Relaxed structures from a DFT study of Sn(iPr)(NMe2)3 adsorbed on hydroxylated α-Al2O3(0001), with 15.3 bridging OH per nm²

They can include metastable forms and reference structures, such as a clean host or a free molecule. Learned potentials proposed many of the starting structures, and made any amorphous part.

The free adsorbate (C9H25N3Sn), relaxed in r2SCAN+rVV10:
38
C9H25N3Sn
Sn -0.092 -0.052 0.055
C -2.366 1.242 -1.49
C -1.901 -0.169 -1.137
C -1.631 -1.005 -2.384
H -1.613 1.766 -2.085
H -3.283 1.205 -2.088
H -2.566 1.849 -0.606
H -2.661 -0.661 -0.523
H -0.857 -0.547 -3.005
H -2.536 -1.081 -2.998
H -1.302 -2.018 -2.145
C 2.276 0.114 -1.817
N 1.533 0.819 -0.794
C 1.576 2.255 -0.962
H 1.94 0.361 -2.838
H 3.344 0.371 -1.761
H 2.184 -0.965 -1.681
H 1.213 2.583 -1.951
H 0.97 2.748 -0.199
H 2.607 2.623 -0.863
C 0.736 1.457 2.527
N -0.387 1.189 1.651
C -1.637 1.11 2.376
H 0.845 0.711 3.331
H 0.617 2.437 3.01
H 1.667 1.477 1.956
H -2.465 0.884 1.699
H -1.862 2.071 2.858
H -1.635 0.344 3.171
C 1.888 -2.055 1.123
N 0.635 -1.929 0.406
C -0.295 -2.986 0.744
H 2.395 -2.989 0.843
H 1.761 -2.071 2.218
H 2.553 -1.226 0.872
H -1.24 -2.857 0.211
H 0.114 -3.963 0.454
H -0.522 -3.04 1.822

A slab (Al49C9H46N3O84Sn), relaxed in r2SCAN+rVV10 with the first 35 atoms held:
192
Lattice="12.5758 0 0 -6.2879 10.891 0 0 0 31" pbc="T T F"
Al 0.001 0 5
Al 8.085 1.556 5
Al 3.594 3.112 5
Al -0.897 4.668 5
Al 7.187 6.224 5
Al 2.696 7.78 5
Al -1.796 9.335 5
O 11.002 0.59 5.137
O 1.299 1.069 5.137
O 3.871 1.453 5.137
O 6.511 2.146 5.137
O 9.383 2.625 5.137
O -0.621 3.009 5.137
O 2.019 3.702 5.137
O 4.892 4.181 5.137
O 7.464 4.565 5.137
O -2.472 5.258 5.137
O 0.401 5.737 5.137
O 2.972 6.121 5.137
O 5.612 6.814 5.137
O -4.091 7.293 5.137
O -1.519 7.677 5.137
O 1.121 8.369 5.137
O 3.994 8.848 5.137
O 6.565 9.233 5.137
O -3.37 9.925 5.137
O -0.498 10.404 5.137
O 2.074 10.789 5.137
Al 5.391 1.038 6.002
Al 0.899 2.594 6.002
Al 8.984 4.149 6.002
Al 4.492 5.705 6.002
Al 0.001 7.261 6.002
Al -4.49 8.817 6.002
Al 3.594 10.373 6.002
Al 2.696 0.518 6.281
Al 10.781 2.074 6.281
Al 6.287 3.632 6.281
Al 1.798 5.186 6.281
Al -2.694 6.743 6.281
Al 5.39 8.3 6.281
Al 0.898 9.855 6.281
O 4.279 0.066 7.277
O 6.789 0.563 7.279
O 9.597 0.936 7.279
O -0.213 1.619 7.281
O 2.3 2.114 7.278
O 5.105 2.492 7.281
O 7.867 3.181 7.283
O 10.382 3.669 7.276
O 0.616 4.043 7.28
O 3.375 4.735 7.282
O 5.888 5.229 7.28
O 8.699 5.598 7.279
O -1.112 6.284 7.281
O 1.401 6.782 7.283
O 4.203 7.156 7.281
O 6.971 7.844 7.277
O -3.087 8.334 7.274
O -0.283 8.709 7.282
O 2.474 9.406 7.281
O 4.991 9.896 7.276
O -4.771 10.266 7.275
Al 8.085 1.559 8.15
Al -0.897 4.661 8.146
Al 7.187 6.227 8.148
Al 3.593 3.112 8.155
Al 2.693 7.786 8.155
Al -1.794 9.335 8.154
Al -6.283 10.885 8.156
Al 5.388 1.037 8.609
Al 0.902 2.58 8.611
Al 8.977 4.155 8.611
Al 4.486 5.714 8.61
Al 0.004 7.255 8.611
Al -4.484 8.815 8.609
Al 3.592 10.382 8.611
O 6.57 9.458 9.448
O 8.357 0.142 9.464
O 11.192 0.478 9.466
O 1.122 0.955 9.468
O 3.874 1.661 9.469
O 6.686 2.051 9.472
O 9.2 2.526 9.463
O -0.62 3.219 9.461
O 2.206 3.575 9.467
O 4.69 4.085 9.471
O 7.452 4.803 9.466
O -2.288 5.133 9.471
O 0.218 5.624 9.475
O 2.969 6.34 9.481
O 5.79 6.716 9.471
O 8.307 7.182 9.456
O -1.51 7.871 9.473
O 1.306 8.254 9.476
O 3.804 8.747 9.45
O -3.168 9.795 9.452
O -0.682 10.296 9.464
Al 2.709 0.478 10.394
Al 10.784 2.052 10.386
Al 6.273 3.666 10.38
Al 1.805 5.172 10.376
Al -2.69 6.723 10.411
Al 5.394 8.332 10.383
Al 0.905 9.879 10.373
Al 0.013 0.015 10.739
Al 8.07 1.62 10.719
Al 3.576 3.081 10.732
Al -0.922 4.642 10.71
Al 7.179 6.276 10.712
Al 2.711 7.811 10.728
Al -1.799 9.285 10.731
H 4.935 0.39 11.605
O 6.875 0.538 11.597
O 9.588 1.107 11.574
O -0.411 1.539 11.634
O 2.461 1.959 11.606
H 0.345 2.15 11.636
O 5.128 2.807 11.635
O 7.656 3.153 11.604
O 10.534 3.527 11.612
H 8.398 3.78 11.641
O 0.633 4.209 11.56
O 3.136 4.614 11.636
O 5.966 5.21 11.6
O 8.691 5.753 11.573
O -1.327 6.135 11.65
O 1.529 6.712 11.637
O 4.236 7.456 11.637
O 6.791 7.798 11.607
O -2.924 8.183 11.594
H 7.531 8.431 11.606
O -0.236 9.015 11.625
O 2.279 9.358 11.588
O 5.122 9.81 11.56
H 3.043 9.958 11.633
O -4.741 10.419 11.558
O -2.203 10.82 11.622
H 3.983 5.072 11.686
H -0.514 6.652 11.653
H 4.665 6.617 11.837
H 5.554 1.986 11.898
H 0.202 8.208 11.909
H 7.161 0.144 12.426
H -1.638 3.237 12.433
H 6.245 4.816 12.432
H 5.338 9.421 12.409
H 9.742 1.371 12.48
H 2.8 1.674 12.457
H 0.822 4.418 12.474
H 8.835 6.078 12.461
H 1.937 6.441 12.466
H -2.723 8.075 12.549
H -4.532 10.53 12.506
H 4.708 0.605 13.808
H 6.037 10.69 13.862
H 1.125 1.711 14.021
H -0.662 6.944 13.952
H -2.709 5.862 14.096
H 6.67 9.066 14.197
H -0.489 8.671 14.279
H 6.262 0.001 14.386
N -2.456 7.916 14.408
N -4.526 10.65 14.427
C 6.693 10.111 14.523
H 8.378 6.731 14.55
C -1.008 7.765 14.589
C 5.36 0.565 14.682
H 2.751 1.603 14.736
C -3.12 6.657 14.732
C 1.744 1.185 14.759
H 5.683 1.588 14.925
Sn -3.138 9.556 15.507
H 6.267 10.177 15.537
H -0.722 7.525 15.628
H 1.322 1.393 15.755
H -2.971 6.331 15.774
N -1.605 10.848 15.809
H 0.155 9.997 16.665
C -0.708 10.633 16.924
H 7.804 7.057 17.026
H 6.662 8.395 16.961
H 5.982 0.702 17.278
C 7.536 8.007 17.486
C -3.889 9.009 17.488
H -1.227 10.167 17.765
H -5.146 10.762 17.756
H -3.027 8.554 17.988
H 2.819 0.142 18.225
C -4.273 10.295 18.219
H 7.224 7.798 18.516
H -4.539 10.077 19.26

A slab (Al49C9H46N3O84Sn), relaxed in r2SCAN+rVV10 with the first 35 atoms held:
192
Lattice="12.5758 0 0 -6.2879 10.891 0 0 0 31" pbc="T T F"
Al 0.001 0 5
Al 8.085 1.556 5
Al 3.594 3.112 5
Al -0.897 4.668 5
Al 7.187 6.224 5
Al 2.696 7.78 5
Al -1.796 9.335 5
O 11.002 0.59 5.137
O 1.299 1.069 5.137
O 3.871 1.453 5.137
O 6.511 2.146 5.137
O 9.383 2.625 5.137
O -0.621 3.009 5.137
O 2.019 3.702 5.137
O 4.892 4.181 5.137
O 7.464 4.565 5.137
O -2.472 5.258 5.137
O 0.401 5.737 5.137
O 2.972 6.121 5.137
O 5.612 6.814 5.137
O -4.091 7.293 5.137
O -1.519 7.677 5.137
O 1.121 8.369 5.137
O 3.994 8.848 5.137
O 6.565 9.233 5.137
O -3.37 9.925 5.137
O -0.498 10.404 5.137
O 2.074 10.789 5.137
Al 5.391 1.038 6.002
Al 0.899 2.594 6.002
Al 8.984 4.149 6.002
Al 4.492 5.705 6.002
Al 0.001 7.261 6.002
Al -4.49 8.817 6.002
Al 3.594 10.373 6.002
Al 2.695 0.519 6.281
Al 10.78 2.075 6.282
Al 6.289 3.631 6.281
Al 1.797 5.187 6.282
Al -2.694 6.743 6.281
Al 5.391 8.299 6.281
Al 0.898 9.854 6.281
O 4.277 0.066 7.278
O 6.79 0.559 7.279
O 9.598 0.933 7.281
O -0.217 1.621 7.282
O 2.297 2.115 7.279
O 5.107 2.489 7.28
O 7.869 3.177 7.282
O 10.382 3.67 7.28
O 0.614 4.044 7.28
O 3.377 4.732 7.282
O 5.89 5.227 7.279
O 8.7 5.599 7.279
O -1.115 6.288 7.282
O 1.398 6.782 7.279
O 4.207 7.156 7.28
O 6.969 7.843 7.278
O -3.092 8.337 7.276
O -0.284 8.711 7.28
O 2.477 9.4 7.281
O 4.991 9.895 7.279
O -4.776 10.268 7.277
Al 7.189 6.223 8.148
Al 8.086 1.554 8.151
Al 3.595 3.108 8.152
Al -0.898 4.666 8.153
Al 2.694 7.778 8.15
Al -1.797 9.335 8.151
Al -6.287 10.888 8.154
Al 5.386 1.036 8.611
Al 0.896 2.592 8.612
Al 8.982 4.151 8.614
Al 4.487 5.704 8.61
Al -0.006 7.261 8.613
Al -4.492 8.817 8.611
Al 3.592 10.374 8.612
O 8.362 0.12 9.465
O 11.186 0.475 9.475
O 1.109 0.962 9.466
O 3.869 1.676 9.463
O 6.694 2.033 9.47
O 9.197 2.52 9.47
O -0.622 3.231 9.468
O 2.202 3.589 9.469
O 4.705 4.076 9.469
O 7.46 4.786 9.463
O -2.291 5.145 9.474
O 0.214 5.632 9.468
O 2.97 6.343 9.466
O 5.792 6.7 9.469
O 8.294 7.186 9.462
O -1.525 7.896 9.465
O 1.304 8.255 9.47
O 3.804 8.743 9.465
O 6.561 9.452 9.458
O -3.182 9.817 9.452
O -0.683 10.298 9.464
Al 2.69 0.511 10.388
Al 10.783 2.069 10.387
Al 6.288 3.628 10.385
Al 1.798 5.183 10.385
Al -2.698 6.746 10.408
Al 5.389 8.297 10.377
Al 0.896 9.852 10.384
Al -0.008 0.014 10.733
Al 8.064 1.576 10.721
Al 3.571 3.127 10.723
Al -0.921 4.688 10.722
Al 7.16 6.242 10.714
Al 2.671 7.799 10.722
Al -1.826 9.344 10.721
O 6.939 0.443 11.608
H 4.834 0.602 11.603
O 9.603 1.099 11.576
O -0.421 1.539 11.638
O 2.442 2 11.598
H 0.341 2.145 11.646
O 5.113 2.653 11.572
O 7.662 3.096 11.634
O -2.038 3.551 11.621
O 0.621 4.212 11.574
O 3.173 4.651 11.632
O 6.041 5.11 11.615
H 3.929 5.263 11.649
O 8.695 5.766 11.57
O -1.322 6.202 11.633
O 1.557 6.662 11.622
H -0.59 6.841 11.646
O 4.215 7.323 11.57
O 6.771 7.768 11.631
O -2.957 8.229 11.593
H 7.532 8.377 11.615
O -0.276 8.875 11.559
O 2.271 9.32 11.633
O 5.144 9.77 11.607
O -4.756 10.442 11.56
O -2.208 10.879 11.619
H 8.414 3.713 11.655
H 3.023 9.937 11.653
H 7.34 0.146 12.428
H 2.799 1.681 12.429
H -1.609 3.249 12.426
H 6.464 4.812 12.424
H 1.99 6.363 12.425
H 5.568 9.453 12.408
H 9.752 1.396 12.473
H 5.27 2.934 12.473
H 0.782 4.505 12.47
H 8.835 6.104 12.453
H 4.368 7.613 12.469
H -2.708 8.083 12.526
H -0.119 9.119 12.47
H -4.515 10.53 12.498
H 4.855 0.431 13.771
H 6.119 10.707 13.907
H 1.256 1.696 14.032
H -0.654 6.886 13.959
H -2.778 5.847 14.053
H 6.715 9.074 14.287
H 0.095 10.679 14.388
H 8.336 6.78 14.472
N -2.43 7.87 14.467
N -4.445 10.626 14.477
H -0.427 8.535 14.572
C -5.815 10.128 14.583
C 5.5 0.399 14.651
H 2.888 1.554 14.726
C -3.178 6.638 14.701
C -1.006 7.617 14.694
C 1.868 1.168 14.774
H 5.876 1.413 14.849
Sn -3.073 9.521 15.56
H 6.332 10.228 15.594
H -3.096 6.262 15.735
H -0.792 7.221 15.702
H 1.467 1.414 15.771
N -1.488 10.766 15.805
H 0.227 9.869 16.707
C -0.601 10.565 16.93
H 7.847 7.083 17.107
H 6.726 8.441 17.053
H 6.143 0.627 17.23
C 7.599 8.037 17.571
C -3.81 9.02 17.558
H -1.141 10.174 17.796
H -5.031 10.8 17.814
H -2.952 8.555 18.057
H 2.939 0.15 18.278
C -4.168 10.318 18.28
H 7.292 7.833 18.603
H -4.437 10.116 19.323

A slab (Al49C9H46N3O84Sn), relaxed in r2SCAN+rVV10 with the first 35 atoms held:
192
Lattice="12.5758 0 0 -6.2879 10.891 0 0 0 31" pbc="T T F"
Al 0.001 0 5
Al 8.085 1.556 5
Al 3.594 3.112 5
Al -0.897 4.668 5
Al 7.187 6.224 5
Al 2.696 7.78 5
Al -1.796 9.335 5
O 11.002 0.59 5.137
O 1.299 1.069 5.137
O 3.871 1.453 5.137
O 6.511 2.146 5.137
O 9.383 2.625 5.137
O -0.621 3.009 5.137
O 2.019 3.702 5.137
O 4.892 4.181 5.137
O 7.464 4.565 5.137
O -2.472 5.258 5.137
O 0.401 5.737 5.137
O 2.972 6.121 5.137
O 5.612 6.814 5.137
O -4.091 7.293 5.137
O -1.519 7.677 5.137
O 1.121 8.369 5.137
O 3.994 8.848 5.137
O 6.565 9.233 5.137
O -3.37 9.925 5.137
O -0.498 10.404 5.137
O 2.074 10.789 5.137
Al 5.391 1.038 6.002
Al 0.899 2.594 6.002
Al 8.984 4.149 6.002
Al 4.492 5.705 6.002
Al 0.001 7.261 6.002
Al -4.49 8.817 6.002
Al 3.594 10.373 6.002
Al 2.696 0.519 6.281
Al 10.78 2.075 6.281
Al 6.289 3.632 6.281
Al 1.798 5.187 6.279
Al -2.695 6.743 6.281
Al 5.391 8.298 6.282
Al 0.899 9.854 6.281
O 4.275 0.066 7.282
O 6.789 0.559 7.28
O 9.598 0.932 7.28
O -0.216 1.62 7.282
O 2.298 2.114 7.278
O 5.107 2.487 7.277
O 7.868 3.176 7.282
O 10.382 3.67 7.278
O 0.614 4.044 7.278
O 3.376 4.732 7.276
O 5.891 5.227 7.277
O 8.698 5.6 7.281
O -1.116 6.289 7.28
O 1.396 6.784 7.276
O 4.208 7.157 7.277
O 6.971 7.846 7.279
O -3.092 8.339 7.279
O -0.284 8.713 7.28
O 2.479 9.4 7.282
O 4.992 9.893 7.281
O -4.774 10.268 7.28
Al 3.596 3.112 8.145
Al -0.898 4.666 8.148
Al 8.087 1.554 8.151
Al 7.186 6.225 8.155
Al 2.696 7.775 8.152
Al -1.796 9.335 8.151
Al -6.287 10.887 8.154
Al 5.389 1.039 8.612
Al 0.895 2.591 8.609
Al 8.977 4.151 8.612
Al 4.492 5.708 8.611
Al -0.002 7.263 8.61
Al -4.496 8.817 8.613
Al 3.592 10.369 8.614
O 2.961 6.34 9.446
O 8.361 0.121 9.466
O 11.186 0.477 9.47
O 1.112 0.964 9.467
O 3.87 1.675 9.465
O 6.692 2.033 9.474
O 9.198 2.521 9.466
O -0.621 3.231 9.465
O 2.199 3.587 9.466
O 4.702 4.071 9.455
O 7.459 4.787 9.467
O -2.287 5.144 9.466
O 0.211 5.632 9.462
O 5.802 6.707 9.46
O 8.299 7.19 9.467
O -1.519 7.901 9.465
O 1.302 8.257 9.471
O 3.805 8.739 9.473
O 6.565 9.454 9.469
O -3.186 9.813 9.471
O -0.684 10.301 9.469
Al 2.695 0.518 10.385
Al 10.782 2.072 10.384
Al 6.285 3.634 10.399
Al 1.796 5.187 10.37
Al -2.694 6.742 10.379
Al 5.388 8.291 10.407
Al 0.9 9.853 10.385
Al 12.556 0.017 10.725
Al 8.064 1.578 10.72
Al 3.572 3.128 10.71
Al -0.921 4.687 10.718
Al 7.161 6.234 10.73
Al 2.677 7.796 10.725
Al -1.819 9.357 10.723
O 6.945 0.444 11.621
O 9.605 1.101 11.571
O -0.418 1.543 11.631
O 2.449 2.002 11.61
O 5.104 2.667 11.586
O 7.665 3.097 11.624
O -2.036 3.553 11.62
H 8.403 3.729 11.634
O 0.623 4.216 11.574
O 3.185 4.667 11.603
O 6.012 5.119 11.578
H 3.952 5.267 11.573
O 8.716 5.764 11.552
O -1.317 6.209 11.629
O 1.548 6.66 11.603
H -0.563 6.823 11.646
O 4.212 7.338 11.55
O 6.772 7.757 11.646
O -2.938 8.221 11.617
O -0.279 8.882 11.576
O 2.268 9.321 11.634
O 5.145 9.783 11.607
O -4.764 10.437 11.572
O -2.218 10.88 11.633
H 4.823 0.604 11.659
H 0.337 2.155 11.65
H 7.528 8.369 11.655
H 3.035 9.919 11.652
H 7.374 0.136 12.423
H 2.871 1.703 12.42
H -1.605 3.251 12.424
H 1.96 6.371 12.42
H -2.517 7.921 12.426
H 5.522 9.45 12.424
H 9.772 1.384 12.47
H 5.258 3.005 12.47
H 0.754 4.531 12.468
H 6.15 4.89 12.513
H 8.884 6.026 12.455
H 4.366 7.195 12.495
H -0.127 9.178 12.473
H -4.603 10.713 12.474
H 2.837 4.014 13.68
H 8.251 4.484 13.81
H 6.935 2.476 13.949
H 2.376 7.971 13.918
H 4.497 8.991 14.062
H 7.567 6.043 14.317
H 3.054 2.432 14.445
H 5.953 8.049 14.426
N 6.26 4.393 14.451
C 7.599 4.972 14.543
N 4.134 6.979 14.495
C 2.65 3.45 14.597
H 2.124 6.342 14.599
H 5.333 2.511 14.711
C 6.331 2.957 14.728
H 1.562 3.333 14.715
C 2.71 7.26 14.685
C 4.907 8.202 14.705
H 8.062 4.838 15.534
Sn 4.807 5.351 15.582
H 6.786 2.728 15.707
H 2.481 7.7 15.67
H 4.862 8.585 15.738
N 3.225 4.093 15.76
H 3.572 2.286 16.841
C 3.094 3.276 16.947
H 6.603 7.668 17.116
H 2.033 3.096 17.169
H 7.538 6.185 17.294
C 5.389 5.924 17.612
C 6.679 6.735 17.679
H 3.531 3.765 17.819
H 4.043 7.626 17.763
H 5.543 4.973 18.133
H 3.289 6.102 18.223
C 4.222 6.669 18.258
H 6.899 7.005 18.719
H 4.443 6.886 19.31

A slab (Al49C9H46N3O84Sn), relaxed in r2SCAN+rVV10 with the first 35 atoms held:
192
Lattice="12.5758 0 0 -6.2879 10.891 0 0 0 31" pbc="T T F"
Al 0.001 0 5
Al 8.085 1.556 5
Al 3.594 3.112 5
Al -0.897 4.668 5
Al 7.187 6.224 5
Al 2.696 7.78 5
Al -1.796 9.335 5
O 11.002 0.59 5.137
O 1.299 1.069 5.137
O 3.871 1.453 5.137
O 6.511 2.146 5.137
O 9.383 2.625 5.137
O -0.621 3.009 5.137
O 2.019 3.702 5.137
O 4.892 4.181 5.137
O 7.464 4.565 5.137
O -2.472 5.258 5.137
O 0.401 5.737 5.137
O 2.972 6.121 5.137
O 5.612 6.814 5.137
O -4.091 7.293 5.137
O -1.519 7.677 5.137
O 1.121 8.369 5.137
O 3.994 8.848 5.137
O 6.565 9.233 5.137
O -3.37 9.925 5.137
O -0.498 10.404 5.137
O 2.074 10.789 5.137
Al 5.391 1.038 6.002
Al 0.899 2.594 6.002
Al 8.984 4.149 6.002
Al 4.492 5.705 6.002
Al 0.001 7.261 6.002
Al -4.49 8.817 6.002
Al 3.594 10.373 6.002
Al 2.696 0.519 6.28
Al 10.78 2.075 6.281
Al 6.289 3.631 6.28
Al 1.797 5.187 6.282
Al -2.694 6.742 6.281
Al 5.39 8.298 6.282
Al 0.899 9.854 6.28
O 4.276 0.065 7.279
O 6.789 0.559 7.278
O 9.598 0.933 7.279
O -0.217 1.621 7.281
O 2.297 2.115 7.278
O 5.107 2.489 7.277
O 7.869 3.177 7.281
O 10.382 3.671 7.278
O 0.614 4.044 7.279
O 3.376 4.733 7.281
O 5.89 5.227 7.278
O 8.699 5.601 7.278
O -1.114 6.289 7.281
O 1.399 6.783 7.279
O 4.207 7.156 7.281
O 6.97 7.845 7.281
O -3.092 8.338 7.278
O -0.283 8.712 7.278
O 2.479 9.4 7.282
O 4.992 9.894 7.279
O -4.775 10.268 7.279
Al 3.594 3.111 8.149
Al -1.794 9.334 8.148
Al 0.001 -0.001 8.152
Al 8.087 1.554 8.15
Al -0.896 4.667 8.151
Al 7.187 6.221 8.151
Al 2.696 7.778 8.155
Al 5.388 1.039 8.609
Al 0.896 2.595 8.613
Al 8.98 4.15 8.61
Al 4.486 5.706 8.613
Al -0.001 7.259 8.612
Al -4.495 8.817 8.611
Al 3.592 10.372 8.612
O 8.361 0.122 9.463
O 11.185 0.477 9.471
O 1.111 0.963 9.465
O 3.87 1.675 9.458
O 6.695 2.034 9.467
O 9.197 2.521 9.466
O -0.622 3.232 9.466
O 2.199 3.59 9.472
O 4.706 4.075 9.463
O 7.462 4.788 9.462
O -2.29 5.145 9.466
O 0.213 5.631 9.467
O 2.968 6.343 9.469
O 5.795 6.701 9.469
O 8.298 7.188 9.466
O -1.519 7.901 9.465
O 1.302 8.258 9.47
O 3.806 8.742 9.468
O 6.563 9.455 9.466
O -3.187 9.812 9.466
O -0.684 10.301 9.464
Al 2.696 0.517 10.381
Al 10.78 2.073 10.388
Al 6.289 3.629 10.385
Al 1.795 5.186 10.408
Al -2.695 6.741 10.384
Al 5.39 8.296 10.39
Al 0.9 9.854 10.382
Al 12.555 0.02 10.724
Al 8.063 1.578 10.721
Al 3.574 3.129 10.715
Al -0.923 4.686 10.719
Al 7.163 6.243 10.723
Al 2.671 7.79 10.729
Al -1.82 9.355 10.717
O 6.943 0.444 11.614
H 4.82 0.606 11.646
O 9.604 1.1 11.57
O -0.421 1.543 11.63
O 2.453 1.992 11.6
H 0.33 2.162 11.649
O 5.113 2.651 11.566
O 7.662 3.098 11.628
O -2.046 3.555 11.612
O 0.61 4.222 11.588
O 3.173 4.644 11.625
O 6.041 5.107 11.606
H 3.916 5.271 11.642
O 8.706 5.767 11.568
O -1.322 6.212 11.62
O 1.55 6.667 11.615
H -0.563 6.82 11.624
O 4.217 7.323 11.571
O 6.764 7.764 11.631
O -2.943 8.223 11.61
O -0.281 8.893 11.584
O 2.277 9.327 11.618
O 5.142 9.779 11.614
H 3.034 9.939 11.634
O -4.767 10.434 11.569
O -2.218 10.877 11.626
H 8.415 3.713 11.65
H 7.518 8.378 11.652
H 7.359 0.161 12.432
H 2.859 1.694 12.417
H -1.64 3.275 12.437
H 6.438 4.816 12.431
H -2.538 7.935 12.432
H 5.538 9.489 12.439
H 9.768 1.372 12.473
H 5.272 2.923 12.47
H 0.739 4.542 12.482
H 8.87 6.03 12.473
H 1.842 6.436 12.51
H 4.374 7.574 12.481
H -0.161 9.25 12.464
H -4.598 10.699 12.473
H 0.05 7.313 13.64
H 2.22 3.624 13.724
H 2.289 8.444 13.764
H 4.223 5.582 13.859
H 1.015 2.357 13.97
H 5.124 4.143 14.344
C 1.822 2.92 14.46
H 5.849 5.753 14.548
C 4.903 5.193 14.617
H -0.228 5.874 14.623
C 0.296 6.833 14.592
H 2.628 2.198 14.696
N 1.74 6.627 14.683
C 2.438 7.911 14.711
H 3.511 7.756 14.859
H -0.099 7.471 15.402
H 2.084 8.573 15.521
N 1.329 3.607 15.638
N 4.336 5.307 15.942
Sn 2.308 5.317 16.164
H 0.049 2.078 16.288
C 0.889 2.681 16.66
H 5.307 3.582 16.741
C 5.147 4.654 16.946
H 1.675 1.974 16.976
H 6.14 5.122 17.002
H 0.541 3.213 17.548
H 0.043 7.058 17.764
H 4.689 4.739 17.935
H -0.308 5.35 18.005
H 2.436 7.956 18.055
C 1.814 5.879 18.206
C 0.322 6.175 18.343
H 3.734 6.877 18.554
C 2.663 7.067 18.649
H 2.065 5.005 18.817
H 0.069 6.381 19.389
H 2.455 7.315 19.696

The free adsorbate (C9H25N3Sn), relaxed in r2SCAN+rVV10:
38
C9H25N3Sn
Sn 0.091 -0.008 -0.024
C -0.729 0.884 2.804
C -0.579 -0.411 2.014
C -1.877 -1.213 1.987
H -1.534 1.502 2.398
H -0.985 0.667 3.847
H 0.181 1.486 2.798
H 0.212 -1.021 2.462
H -2.673 -0.664 1.476
H -2.227 -1.412 3.007
H -1.761 -2.175 1.485
C -1.954 0.287 -2.25
N -1.246 0.975 -1.193
C -2.009 2.061 -0.619
H -2.91 -0.157 -1.92
H -2.191 0.987 -3.063
H -1.331 -0.506 -2.665
H -2.95 1.738 -0.141
H -1.415 2.595 0.127
H -2.28 2.787 -1.398
C 2.121 1.941 -1.123
N 1.66 1.274 0.075
C 2.716 1.052 1.036
H 2.925 1.391 -1.64
H 2.518 2.936 -0.877
H 1.293 2.072 -1.822
H 2.337 0.534 1.92
H 3.141 2.009 1.372
H 3.552 0.455 0.633
C 1.993 -2.001 -1.208
N 0.593 -1.629 -1.172
C -0.274 -2.789 -1.151
H 2.212 -2.562 -2.126
H 2.304 -2.637 -0.361
H 2.624 -1.11 -1.208
H -1.325 -2.488 -1.133
H -0.123 -3.392 -2.058
H -0.099 -3.458 -0.29
